Relaxed point defects in HgZn2O3 (Fdd2)

Each is one defect in a periodic cell, named by the atoms that it adds and removes. Nearby atoms may have rearranged, and its site needn't be the most stable one. Unless it was free, the lattice is the bulk crystal's, which may come from another functional.

O in place of one Hg atom (Hg15O49Zn32, charge -2), loosely relaxed in r2SCAN:
96
Lattice="0 -10.2177 4.662 -6.7689 0 9.3239 -6.7689 0 -9.3239" pbc="T T T"
O -6.574 -1.593 -8.253
O -5.056 -0.129 -5.796
Zn -6.847 -3.2 -4.844
O -6.085 -5.416 -3.817
O -7.092 -8.754 -3.684
O -3.228 -1.64 -3.656
O -6.999 -1.548 -3.722
O -9.989 -1.64 -3.629
O -7.135 -4.437 -3.364
Hg -5.28 -8.339 -2.681
Hg -5.142 -1.643 -2.453
Zn -8.493 -8.383 -2.444
Zn -4.843 -5.232 -2.352
Zn -8.475 -1.792 -2.407
Zn -8.607 -5.168 -2.338
O -8.297 -6.788 -1.295
O -4.848 -3.587 -1.304
O -8.754 -3.434 -1.314
O -8.492 -9.873 -1.091
O -5.092 -6.724 -1.119
O -8.471 -0.311 -1.086
O -1.717 -0.333 -1.11
Hg -6.811 -3.539 -0.2
Zn -6.736 -10.116 -0.148
Zn -6.732 -6.851 -0.067
Zn -3.354 -3.377 -0.059
Zn -3.43 -0.013 -0.108
Zn -10.198 -3.323 0.03
Zn -10.144 -0.001 -0.035
Zn -6.796 -0.048 -0.046
Hg -3.234 -6.877 0.204
Hg -10.094 -6.719 0.212
O -3.613 -1.692 0.95
O -6.572 -8.512 0.997
O -10.317 -1.645 1.042
O -10.341 -8.748 1.069
O -6.63 -1.643 1.062
O -6.783 -5.342 1.212
O -3.38 -4.852 1.232
O -3.45 -8.784 1.258
O -10.169 -4.801 1.324
Zn -5.088 -5.126 2.234
Hg -1.753 -1.423 2.207
Hg -8.423 -8.654 2.296
Zn -11.851 -8.481 2.335
Zn -5.076 -8.49 2.292
Zn -8.439 -5.113 2.278
Zn -1.69 -5.098 2.317
Zn -5.099 -1.817 2.259
Zn -11.828 -1.647 2.311
Zn -11.917 -5.161 2.437
Hg -8.481 -1.653 2.395
Hg -1.493 -8.469 2.699
O -11.493 -6.839 3.222
O -4.924 -6.794 3.304
O -5.261 -3.474 3.322
O -12.068 -3.361 3.285
O -1.592 -3.407 3.275
O -8.54 -6.705 3.4
O -1.919 -6.575 3.474
O -8.312 -3.588 3.481
O -11.823 -10.024 3.575
O -5.14 -10.006 3.567
O -5.098 -0.335 3.572
Zn -10.137 -6.899 4.563
Zn -3.409 -6.891 4.613
Hg -3.374 -3.637 4.619
Zn -6.747 -3.388 4.623
Zn -3.393 -0.064 4.565
Zn -6.791 -0.02 4.621
Hg -6.706 -6.749 4.7
Hg -10.314 -3.663 4.658
O -3.28 -8.577 5.645
O -6.956 -1.708 5.647
O -9.983 -8.551 5.674
O -6.968 -8.709 5.784
O -9.931 -5.465 5.919
O -6.705 -4.854 5.947
O -3.505 -5.433 5.952
Zn -8.488 -1.792 6.894
Hg -5.106 -1.663 6.948
Hg -5.059 -8.62 7.047
Zn -8.519 -8.452 6.971
Zn -8.348 -5.149 7.015
Zn -5.104 -5.142 7.055
O -8.613 -3.444 7.988
O -8.224 -6.821 8.058
O -4.945 -3.55 8.148
O -5.208 -6.715 8.19
O -8.476 -9.957 8.254
Zn -6.757 -0.063 9.204
Zn -10.183 -10.21 9.26
Zn -6.748 -6.96 9.373
Hg -6.837 -3.569 9.424
O -6.601 -8.632 10.39
O -6.784 -5.432 10.624

O in place of one Hg atom (Hg15O49Zn32, charge -1, atomic moments summing to 0.9 μB), loosely relaxed in r2SCAN:
96
Lattice="0 -10.2177 4.662 -6.7689 0 9.3239 -6.7689 0 -9.3239" pbc="T T T"
O -6.586 -1.576 -8.261
O -5.054 -0.182 -5.786
Zn -6.846 -3.116 -4.939
O -7.07 -8.699 -3.654
O -6.072 -5.448 -3.734
O -6.972 -1.616 -3.702
O -7.151 -4.661 -3.594
O -9.99 -1.63 -3.598
O -3.226 -1.637 -3.646
Hg -5.218 -8.461 -2.668
Zn -8.488 -8.417 -2.419
Zn -8.463 -1.779 -2.399
Hg -5.104 -1.607 -2.405
Zn -8.663 -5.183 -2.282
Zn -4.728 -5.298 -2.173
O -8.667 -3.457 -1.351
O -8.289 -6.799 -1.297
O -4.933 -3.601 -1.313
O -8.485 -9.901 -1.065
O -5.1 -6.808 -1.093
O -8.462 -0.306 -1.086
O -1.706 -0.312 -1.12
Zn -6.73 -10.152 -0.128
Zn -6.748 -6.898 -0.056
Zn -3.394 -3.387 -0.088
Zn -3.418 -0.007 -0.112
Hg -6.821 -3.519 -0.019
Zn -10.159 -3.329 -0.026
Zn -10.141 -0.001 -0.049
Zn -6.811 -0.01 -0.032
Hg -3.203 -6.916 0.242
Hg -10.117 -6.744 0.189
O -3.624 -1.698 0.925
O -6.579 -8.552 1.018
O -10.3 -1.661 1.004
O -10.351 -8.741 1.101
O -6.638 -1.595 1.091
O -6.791 -5.398 1.234
O -3.386 -4.87 1.195
O -3.448 -8.801 1.277
O -10.152 -4.806 1.278
Zn -5.075 -5.142 2.227
Hg -1.78 -1.416 2.18
Hg -8.423 -8.637 2.312
Zn -5.08 -8.49 2.302
Zn -11.876 -8.438 2.348
Zn -8.461 -5.122 2.287
Zn -1.694 -5.089 2.288
Zn -5.086 -1.796 2.259
Zn -11.814 -1.666 2.262
Zn -11.894 -5.162 2.364
Hg -8.511 -1.621 2.422
Hg -1.473 -8.445 2.72
O -11.591 -6.802 3.28
O -4.903 -6.796 3.308
O -5.266 -3.477 3.289
O -12.052 -3.385 3.268
O -1.616 -3.41 3.272
O -8.593 -6.699 3.423
O -1.877 -6.535 3.506
O -8.298 -3.583 3.46
O -11.835 -9.985 3.593
O -5.145 -9.991 3.588
O -5.085 -0.326 3.58
Zn -10.193 -6.9 4.572
Zn -3.392 -6.888 4.617
Hg -10.277 -3.622 4.641
Hg -3.421 -3.581 4.617
Zn -6.734 -3.38 4.61
Zn -3.391 -0.06 4.591
Zn -6.773 -0.003 4.631
Hg -6.709 -6.749 4.665
O -3.259 -8.577 5.646
O -6.953 -1.703 5.64
O -9.96 -8.554 5.673
O -6.953 -8.677 5.79
O -10.004 -5.447 5.925
O -3.488 -5.409 5.932
O -6.723 -4.852 5.921
Zn -8.478 -1.782 6.897
Hg -5.046 -8.62 7.046
Zn -8.496 -8.438 6.973
Zn -8.362 -5.138 6.983
Zn -5.115 -5.13 7.014
Hg -5.128 -1.621 6.973
O -8.255 -6.794 8.042
O -8.643 -3.445 7.973
O -4.918 -3.545 8.112
O -5.216 -6.697 8.16
O -8.47 -9.934 8.268
Zn -6.773 -0.014 9.227
Zn -10.176 -10.213 9.266
Zn -6.761 -6.947 9.34
Hg -6.834 -3.541 9.368
O -6.607 -8.604 10.382
O -6.788 -5.408 10.588

O in place of one Hg atom (Hg15O49Zn32, charge +1, atomic moments summing to 0.9 μB), loosely relaxed in r2SCAN:
96
Lattice="0 -10.2177 4.662 -6.7689 0 9.3239 -6.7689 0 -9.3239" pbc="T T T"
O -6.62 -1.384 -8.215
O -5.082 -0.219 -5.771
O -7.2 -7.07 -4.724
Zn -6.745 -3.377 -4.663
O -7.224 -8.271 -4.005
O -6.921 -1.654 -3.652
O -9.924 -1.553 -3.58
O -3.24 -1.576 -3.543
O -6.747 -4.739 -3.324
Zn -8.406 -5.118 -2.43
Zn -5.109 -5.121 -2.427
Zn -8.415 -1.775 -2.351
Hg -4.99 -8.565 -2.309
Zn -8.552 -8.375 -2.345
Hg -5.13 -1.72 -2.248
O -8.288 -6.762 -1.311
O -8.664 -3.447 -1.321
O -5.305 -6.688 -1.246
O -8.404 -9.915 -1.147
O -4.846 -3.647 -1.137
O -8.448 -0.283 -1.051
O -1.727 -0.275 -1.077
Zn -10.081 -10.214 -0.086
Hg -3.369 -6.649 -0.061
Zn -6.763 -10.213 -0.037
Zn -6.813 -6.881 0
Hg -6.833 -3.539 -0.029
Zn -10.148 -3.326 -0.027
Zn -3.404 -0.058 -0.02
Zn -6.754 -0.008 -0.042
Hg -10.1 -6.655 0.097
Zn -3.315 -3.439 0.053
O -6.6 -8.553 1.028
O -3.54 -1.735 1.03
O -10.344 -1.646 1.005
O -10.305 -8.665 1.064
O -3.597 -8.646 1.058
O -6.58 -1.586 1.096
O -6.753 -5.402 1.305
O -10.132 -4.784 1.307
O -3.276 -4.936 1.401
Hg -1.674 -8.794 2.086
Zn -5.099 -8.497 2.305
Zn -11.827 -8.404 2.295
Zn -5.058 -5.15 2.315
Zn -11.849 -5.115 2.344
Zn -8.443 -5.104 2.318
Zn -5.058 -1.803 2.291
Zn -11.844 -1.728 2.272
Hg -8.492 -1.614 2.303
Hg -8.44 -8.611 2.372
Zn -1.581 -5.18 2.407
Hg -1.725 -1.681 2.392
O -11.576 -6.771 3.289
O -5.267 -3.471 3.348
O -12.061 -3.392 3.307
O -4.79 -6.828 3.355
O -8.61 -6.664 3.478
O -1.534 -3.603 3.506
O -8.3 -3.533 3.461
O -5.076 -9.985 3.593
O -11.853 -9.916 3.58
O -5.031 -0.335 3.615
O -1.609 -6.932 3.736
Zn -10.157 -10.215 4.601
Zn -10.199 -6.84 4.63
Zn -6.769 -3.336 4.641
Zn -10.166 -0.045 4.598
Zn -6.744 -0.042 4.588
Zn -3.437 -6.958 4.742
Hg -6.686 -6.713 4.674
Hg -10.23 -3.528 4.65
Hg -3.475 -3.522 4.715
O -3.262 -8.625 5.735
O -9.993 -8.542 5.658
O -6.963 -1.668 5.702
O -6.937 -8.658 5.76
O -3.383 -5.42 5.95
O -6.739 -4.838 5.932
O -10.148 -5.384 5.959
Zn -8.474 -8.473 6.949
Zn -8.437 -5.109 6.944
Hg -5.068 -1.592 6.945
Zn -5.068 -5.096 6.981
Zn -8.48 -1.813 6.977
Hg -5.105 -8.635 7.114
O -8.273 -6.796 7.995
O -8.609 -3.467 8.049
O -5.225 -6.661 8.121
O -4.93 -3.519 8.122
O -8.467 -9.951 8.269
Zn -6.775 -6.846 9.287
Hg -6.785 -3.431 9.414
O -6.546 -8.552 10.309
O -6.773 -5.389 10.617
Zn -6.784 -10.18 13.793

O in place of one Zn atom (Hg16O49Zn31, charge -2), loosely relaxed in r2SCAN:
96
Lattice="0 -10.2177 4.662 -6.7689 0 9.3239 -6.7689 0 -9.3239" pbc="T T T"
Zn -6.766 -0.069 -9.217
O -6.649 -1.629 -8.08
Zn -6.816 -3.501 -4.747
Hg -6.655 -6.859 -4.568
O -7.198 -1.956 -3.649
O -10.135 -1.615 -3.466
O -6.927 -8.716 -3.429
O -6.776 -4.942 -3.414
O -3.196 -1.441 -3.419
Hg -5.344 -1.326 -2.958
Zn -8.558 -8.407 -2.42
Zn -8.482 -5.113 -2.43
Zn -5.045 -5.057 -2.432
Zn -8.563 -1.799 -2.315
Hg -5.185 -8.883 -1.95
O -4.854 -3.446 -1.38
O -8.333 -6.761 -1.347
O -5.284 -6.664 -1.331
O -8.677 -3.514 -1.315
O -8.96 -9.816 -1.217
O -8.471 -0.289 -1.045
O -1.645 -0.301 -0.975
Hg -3.378 -6.694 -0.156
Hg -6.7 -3.323 -0.23
Zn -6.805 -6.656 -0.124
Zn -10.173 -3.508 -0.073
Zn -3.427 -3.275 -0.071
Zn -6.717 -0.016 -0.101
Hg -10.137 -6.826 0.023
Zn -3.422 -0.074 -0.045
O -6.017 -9.373 0.312
O -10.351 -1.798 0.823
O -3.548 -1.684 1.048
O -6.458 -8.205 1.131
O -6.652 -1.53 1.133
O -10.323 -8.689 1.235
O -3.34 -8.525 1.172
O -6.822 -5.23 1.201
O -3.419 -4.839 1.187
O -10.182 -4.928 1.276
Zn -1.751 -5.171 2.188
Zn -5.121 -5.055 2.194
Zn -11.781 -1.943 2.229
Hg -8.337 -8.685 2.329
Zn -11.865 -5.201 2.294
Zn -8.472 -5.047 2.278
Zn -5.072 -1.779 2.267
Hg -8.637 -1.455 2.283
Zn -11.863 -8.495 2.393
Zn -4.862 -8.414 2.372
Hg -1.519 -8.624 2.524
Hg -1.665 -1.491 2.792
O -4.872 -6.679 3.309
O -1.555 -3.593 3.319
O -5.294 -3.44 3.327
O -11.027 -0.544 3.274
O -11.646 -6.819 3.386
O -8.637 -6.66 3.382
O -12.033 -3.552 3.359
O -8.346 -3.464 3.409
O -5.062 -9.975 3.521
O -1.811 -6.623 3.471
O -5.124 -0.336 3.628
O -11.897 -9.982 3.68
Zn -3.388 -6.81 4.594
Hg -6.732 -6.729 4.603
Hg -3.46 -3.49 4.635
Zn -6.807 -3.319 4.596
Zn -10.171 -10.208 4.705
Zn -10.118 -6.897 4.658
Hg -10.194 -3.36 4.713
Zn -6.729 -0.034 4.698
Zn -3.516 -0.033 4.751
O -3.237 -8.515 5.532
O -6.909 -8.654 5.708
O -9.996 -8.54 5.702
O -6.975 -1.703 5.732
O -3.431 -5.361 5.922
O -10.133 -5.34 5.878
O -6.772 -4.836 5.877
Hg -4.982 -8.772 6.948
Zn -8.457 -8.462 6.906
Zn -5.135 -5.189 6.934
Zn -8.454 -5.105 6.906
Zn -8.448 -1.785 7.053
Hg -5.207 -1.691 7.201
O -8.239 -6.776 7.957
O -5.238 -6.783 8.05
O -8.634 -3.48 8.02
O -5.008 -3.681 8.146
O -8.297 -9.864 8.281
Zn -6.762 -6.956 9.262
Zn -9.952 -10.089 9.368
Hg -6.901 -3.518 9.467
O -6.544 -8.567 10.386
O -6.783 -5.483 10.585

O in place of one Zn atom (Hg16O49Zn31, charge -1, atomic moments summing to 0.9 μB), loosely relaxed in r2SCAN:
96
Lattice="0 -10.2177 4.662 -6.7689 0 9.3239 -6.7689 0 -9.3239" pbc="T T T"
Zn -6.769 -0.052 -9.237
O -6.636 -1.603 -8.096
Zn -6.774 -3.47 -4.745
Hg -6.685 -6.834 -4.617
O -7.14 -1.898 -3.678
O -6.891 -8.692 -3.463
O -10.113 -1.595 -3.499
O -6.765 -4.926 -3.422
O -3.166 -1.518 -3.446
Hg -5.269 -1.473 -2.821
Zn -8.527 -8.405 -2.47
Zn -8.483 -5.1 -2.444
Zn -5.051 -5.081 -2.42
Zn -8.538 -1.802 -2.374
Hg -5.074 -8.753 -1.978
O -8.348 -6.757 -1.383
O -8.991 -9.808 -1.281
O -5.276 -6.684 -1.303
O -8.678 -3.495 -1.334
O -4.846 -3.49 -1.338
O -8.438 -0.351 -1.042
O -1.643 -0.292 -1.005
Zn -6.851 -6.616 -0.166
Hg -6.725 -3.342 -0.219
Hg -3.317 -6.694 -0.062
Zn -10.16 -3.483 -0.069
Zn -3.394 -3.273 -0.057
Zn -6.682 -0.061 -0.072
Hg -10.147 -6.838 0.005
Zn -3.389 -0.073 -0.025
Zn -10.202 -0.029 0.048
O -6.408 -9.344 0.354
O -10.33 -1.792 0.892
O -3.502 -8.605 1.114
O -6.553 -8.226 1.119
O -3.534 -1.684 1.053
O -6.625 -1.567 1.144
O -10.308 -8.675 1.235
O -6.808 -5.248 1.193
O -3.405 -4.836 1.201
O -10.157 -4.927 1.251
Zn -5.114 -5.058 2.199
Zn -1.71 -5.144 2.184
Zn -11.853 -5.183 2.254
Zn -8.46 -5.041 2.253
Zn -11.791 -1.893 2.26
Zn -5.047 -1.785 2.278
Hg -8.59 -1.511 2.292
Zn -11.881 -8.485 2.376
Zn -4.912 -8.445 2.427
Hg -1.6 -8.636 2.451
Hg -8.566 -8.617 2.72
Hg -1.652 -1.487 2.793
O -4.905 -6.701 3.293
O -1.513 -3.58 3.322
O -12.011 -3.536 3.336
O -5.283 -3.45 3.33
O -11.23 -0.437 3.348
O -11.637 -6.799 3.365
O -8.603 -6.596 3.433
O -1.828 -6.636 3.413
O -8.317 -3.489 3.418
O -5.048 -10.026 3.527
O -5.132 -0.327 3.621
O -11.889 -9.982 3.657
Zn -3.39 -6.778 4.565
Hg -3.437 -3.471 4.614
Zn -6.784 -3.314 4.607
Zn -10.155 -6.862 4.679
Hg -6.672 -6.712 4.735
Hg -10.18 -3.441 4.68
Zn -6.734 -0.021 4.681
Zn -3.509 -0.006 4.735
O -3.227 -8.492 5.493
O -9.958 -8.552 5.646
O -6.891 -8.681 5.696
O -6.962 -1.689 5.715
O -10.129 -5.355 5.92
O -3.424 -5.341 5.895
O -6.769 -4.813 5.902
Hg -4.928 -8.784 6.939
Zn -8.442 -8.487 6.886
Zn -5.109 -5.17 6.937
Zn -8.443 -5.107 6.945
Zn -8.419 -1.793 7.045
Hg -5.193 -1.697 7.168
O -8.256 -6.807 7.947
O -5.237 -6.787 8.013
O -8.62 -3.478 8.029
O -4.986 -3.665 8.147
O -8.326 -9.903 8.256
Zn -6.749 -6.955 9.23
Zn -9.936 -10.186 9.358
Hg -6.88 -3.493 9.477
O -6.57 -8.558 10.374
O -6.768 -5.477 10.548

O in place of one Zn atom (Hg16O49Zn31, charge +1, atomic moments summing to 0.9 μB), loosely relaxed in r2SCAN:
96
Lattice="0 -10.2177 4.662 -6.7689 0 9.3239 -6.7689 0 -9.3239" pbc="T T T"
O -6.591 -1.553 -8.19
O -5.093 -0.277 -5.717
Hg -6.71 -6.734 -4.726
Zn -6.771 -3.378 -4.711
Zn -6.8 -0.018 -4.722
O -6.999 -1.694 -3.673
O -6.966 -8.66 -3.583
O -10.066 -1.559 -3.554
O -3.247 -1.565 -3.584
O -6.747 -4.864 -3.41
Hg -5.047 -8.679 -2.416
Zn -8.481 -8.482 -2.378
Zn -5.078 -5.163 -2.386
Zn -8.427 -5.136 -2.376
Zn -8.511 -1.77 -2.386
Hg -5.196 -1.62 -2.32
O -8.282 -6.802 -1.338
O -5.199 -6.727 -1.254
O -4.882 -3.578 -1.257
O -8.629 -3.456 -1.345
O -8.507 -9.944 -1.05
O -8.482 -0.311 -1.059
O -1.758 -0.284 -0.959
Zn -6.753 -6.956 -0.106
Zn -10.205 -0.012 -0.1
Zn -3.437 -10.188 -0.035
Hg -3.34 -6.792 0.042
Hg -6.788 -3.512 -0.031
Zn -3.394 -3.354 -0.009
Zn -10.069 -3.329 0.001
Zn -3.442 -0.002 0.004
Hg -10.046 -6.714 0.092
O -6.578 -8.577 1.003
O -10.324 -1.669 1.047
O -3.619 -1.693 1.048
O -10.292 -8.662 1.146
O -6.659 -1.573 1.093
O -3.537 -8.685 1.186
O -6.749 -5.448 1.179
O -3.393 -4.841 1.288
O -10.045 -4.777 1.357
Zn -5.063 -5.308 2.166
Zn -8.374 -5.24 2.235
Zn -11.838 -8.504 2.33
Zn -5.103 -8.509 2.32
Zn -11.809 -5.103 2.286
Zn -1.7 -5.107 2.298
Zn -11.845 -1.785 2.327
Zn -5.126 -1.609 2.268
Hg -1.736 -1.588 2.325
Hg -8.539 -1.355 2.295
Hg -1.575 -8.698 2.383
Hg -8.376 -8.64 2.374
O -5.449 -3.486 3.141
O -7.789 -3.516 3.246
O -11.618 -6.779 3.32
O -4.93 -6.835 3.361
O -1.877 -6.685 3.418
O -11.978 -3.453 3.379
O -1.57 -3.54 3.45
O -8.554 -6.679 3.475
O -11.873 -10 3.582
O -5.123 -9.992 3.619
O -5.109 -0.231 3.611
O -6.627 -3.438 3.984
Zn -6.815 -10.199 4.62
Zn -10.139 -6.9 4.602
Zn -3.384 -6.907 4.612
Hg -6.674 -6.551 4.777
Hg -10.202 -3.497 4.798
Hg -3.362 -3.524 4.823
O -9.952 -8.562 5.651
O -3.239 -8.55 5.697
O -6.953 -8.642 5.762
O -7.094 -1.303 5.834
O -10.128 -5.397 5.899
O -3.401 -5.422 5.932
O -6.746 -4.91 6.157
Zn -8.472 -8.363 6.944
Hg -5.354 -1.832 6.864
Hg -5.08 -8.509 7.004
Zn -8.48 -5.093 7.001
Zn -5.037 -5.111 7.03
Zn -8.53 -1.729 7.015
O -8.673 -3.415 8.03
O -8.278 -6.75 8.059
O -5.18 -6.645 8.216
O -4.827 -3.535 8.159
O -8.511 -9.836 8.293
Zn -3.426 -10.206 9.287
Zn -6.784 -10.081 9.28
Zn -6.77 -6.783 9.345
Hg -6.811 -3.467 9.308
Zn -6.765 -0.019 9.253
O -6.569 -8.436 10.365
O -6.76 -5.304 10.636

Hg in place of one O atom (Hg17O47Zn32, charge +2), loosely relaxed in r2SCAN:
96
Lattice="0 -10.2177 4.662 -6.7689 0 9.3239 -6.7689 0 -9.3239" pbc="T T T"
O -6.601 -1.579 -8.267
O -5.054 -0.283 -5.737
Hg -6.704 -6.719 -4.683
Zn -6.761 -3.362 -4.691
Zn -6.738 -0.025 -4.718
O -6.946 -1.68 -3.658
O -6.946 -8.653 -3.559
O -10.001 -1.553 -3.577
O -3.196 -1.558 -3.593
O -6.762 -4.84 -3.378
Hg -5.029 -8.62 -2.352
Zn -8.453 -8.441 -2.354
Zn -8.468 -5.177 -2.418
Zn -5.054 -5.152 -2.405
Zn -8.448 -1.727 -2.387
Hg -5.099 -1.615 -2.365
O -8.682 -3.437 -1.384
O -8.265 -6.787 -1.28
O -5.254 -6.678 -1.214
O -4.917 -3.559 -1.232
O -8.503 -0.19 -1.162
O -8.463 -9.915 -1.031
O -1.714 -0.305 -1.047
Hg -6.878 -3.956 -0.255
Hg -10.172 -6.595 -0.075
Zn -10.142 -10.171 -0.011
Zn -3.395 -10.175 -0.035
Zn -6.753 -6.965 -0.017
Hg -3.323 -6.66 -0.014
Zn -10.146 -3.32 -0.032
Zn -3.391 -3.345 -0.015
Zn -3.379 -0.02 -0.013
O -10.428 -8.589 1.046
O -6.548 -8.609 1.044
O -10.346 -1.637 0.979
Hg -6.484 -1.486 1.025
O -3.499 -8.616 1.084
O -3.577 -1.685 1.066
O -6.765 -5.466 1.329
O -10.129 -4.793 1.289
O -3.394 -4.815 1.292
Hg -8.514 -8.451 2.089
Zn -11.912 -8.43 2.3
Zn -5.002 -8.429 2.259
Zn -11.854 -5.101 2.276
Zn -8.474 -5.113 2.314
Zn -5.054 -5.133 2.319
Zn -1.707 -5.106 2.299
Zn -11.868 -1.763 2.275
Hg -1.633 -8.633 2.394
Hg -1.597 -1.573 2.408
Hg -8.823 -1.693 2.606
Zn -4.532 -1.919 2.724
O -11.643 -6.764 3.329
O -12.038 -3.429 3.329
O -4.893 -6.813 3.359
O -1.551 -3.536 3.449
O -8.603 -6.687 3.456
O -1.871 -6.665 3.454
O -8.263 -3.584 3.499
O -5.192 -3.528 3.468
O -11.875 -9.911 3.6
O -5.074 -9.932 3.581
O -5.053 -0.295 3.618
Zn -6.899 -9.631 4.147
Zn -10.164 -10.184 4.585
Zn -10.15 -6.9 4.617
Zn -3.391 -6.939 4.631
Zn -6.775 -0.003 4.617
Hg -6.704 -6.552 4.667
Hg -10.266 -3.545 4.734
Zn -6.732 -3.315 4.687
Hg -3.305 -3.596 4.902
O -9.961 -8.553 5.667
O -6.935 -8.597 5.735
O -3.19 -8.585 5.696
O -6.953 -1.648 5.686
O -10.149 -5.419 5.925
O -3.429 -5.499 5.988
O -6.775 -4.789 5.995
Zn -8.47 -8.442 6.945
Hg -5.033 -8.638 6.982
Zn -8.478 -5.11 6.965
Zn -5.11 -5.121 6.998
Zn -8.458 -1.775 6.962
Hg -5.132 -1.581 7.047
O -8.276 -6.786 7.992
O -8.69 -3.438 8.003
O -5.302 -6.713 8.095
O -4.901 -3.543 8.107
O -8.462 -9.946 8.234
Zn -6.812 -6.888 9.317
Hg -6.846 -3.544 9.308
O -6.622 -8.563 10.328
O -6.791 -5.391 10.607
Zn -6.79 -10.213 13.931

Zn in place of one O atom (Hg16O47Zn33, charge +2), loosely relaxed in r2SCAN:
96
Lattice="0 -10.2177 4.662 -6.7689 0 9.3239 -6.7689 0 -9.3239" pbc="T T T"
O -6.58 -1.578 -8.187
O -5.084 -0.28 -5.66
Zn -6.924 -3.459 -4.771
Hg -6.704 -6.728 -4.569
O -7.102 -1.664 -3.718
O -6.963 -8.673 -3.493
O -9.999 -1.549 -3.522
O -6.819 -4.803 -3.362
Hg -5.083 -1.721 -3.37
Hg -5.031 -8.608 -2.3
Zn -8.49 -8.374 -2.329
Zn -8.487 -5.087 -2.293
Zn -5.139 -5.033 -2.332
Zn -8.5 -1.781 -2.286
O -8.308 -6.761 -1.253
O -5.295 -6.637 -1.229
O -8.625 -3.433 -1.244
O -8.567 -9.936 -1.099
O -4.978 -3.504 -1.079
O -8.512 -0.209 -1.092
O -1.685 -0.295 -0.994
Zn -5.067 -1.675 -0.707
Zn -6.871 -10.107 -0.119
Hg -3.425 -6.85 0.017
Zn -6.789 -6.831 0.006
Hg -10.162 -6.608 0.033
Zn -13.522 0 0.006
Zn -3.301 -3.558 0.054
Zn -10.128 -3.287 0.053
Hg -6.91 -3.269 0.348
O -3.784 -1.709 0.908
O -6.611 -8.548 1.039
O -3.545 -8.792 1.141
O -10.409 -8.631 1.07
O -10.251 -1.628 1.106
O -6.801 -5.355 1.279
O -3.425 -4.973 1.326
O -10.184 -4.796 1.352
Hg -8.004 -1.456 2.023
Zn -5.091 -8.56 2.302
Hg -8.526 -8.482 2.266
Zn -11.9 -8.436 2.318
Zn -5.123 -5.191 2.32
Zn -1.741 -5.191 2.317
Zn -11.903 -5.114 2.322
Zn -8.463 -5.097 2.302
Zn -11.775 -1.759 2.318
Hg -1.638 -8.606 2.39
Zn -4.985 -1.905 2.439
Hg -1.666 -1.597 2.383
O -4.914 -6.893 3.348
O -11.683 -6.777 3.374
O -1.683 -3.552 3.379
O -5.268 -3.531 3.414
O -12.093 -3.423 3.393
O -8.214 -3.441 3.36
O -1.863 -6.704 3.523
O -8.646 -6.624 3.511
O -11.865 -9.904 3.64
O -5.098 -0.357 3.584
O -5.142 -10.044 3.714
Hg -10.066 -3.702 4.398
Zn -6.957 -9.901 4.516
Zn -10.025 -0.003 4.506
Zn -10.189 -10.211 4.679
Zn -10.198 -6.854 4.687
Zn -3.43 -6.866 4.661
Hg -6.702 -6.603 4.686
Zn -6.798 -3.32 4.689
Zn -6.773 -0.046 4.654
Zn -3.437 -0.004 4.651
Zn -3.245 -10.125 4.752
Hg -3.468 -3.526 4.852
O -9.97 -8.525 5.708
O -3.24 -8.506 5.749
O -9.848 -1.606 5.714
O -6.91 -8.576 5.835
O -6.949 -1.669 5.752
O -3.429 -5.422 6.004
O -10.237 -5.319 5.972
O -6.816 -4.802 6
Zn -8.476 -8.41 6.991
Zn -8.525 -5.113 6.984
Zn -5.126 -5.096 7.008
Hg -5.036 -8.615 7.137
Zn -8.432 -1.793 7.053
Hg -5.128 -1.587 7.106
O -8.39 -10.036 8.145
O -8.333 -6.772 8.055
O -5.303 -6.665 8.141
O -8.649 -3.459 8.074
O -4.878 -3.542 8.157
Zn -6.826 -6.894 9.33
Hg -6.773 -3.553 9.39
O -6.623 -8.586 10.337
O -6.822 -5.423 10.645
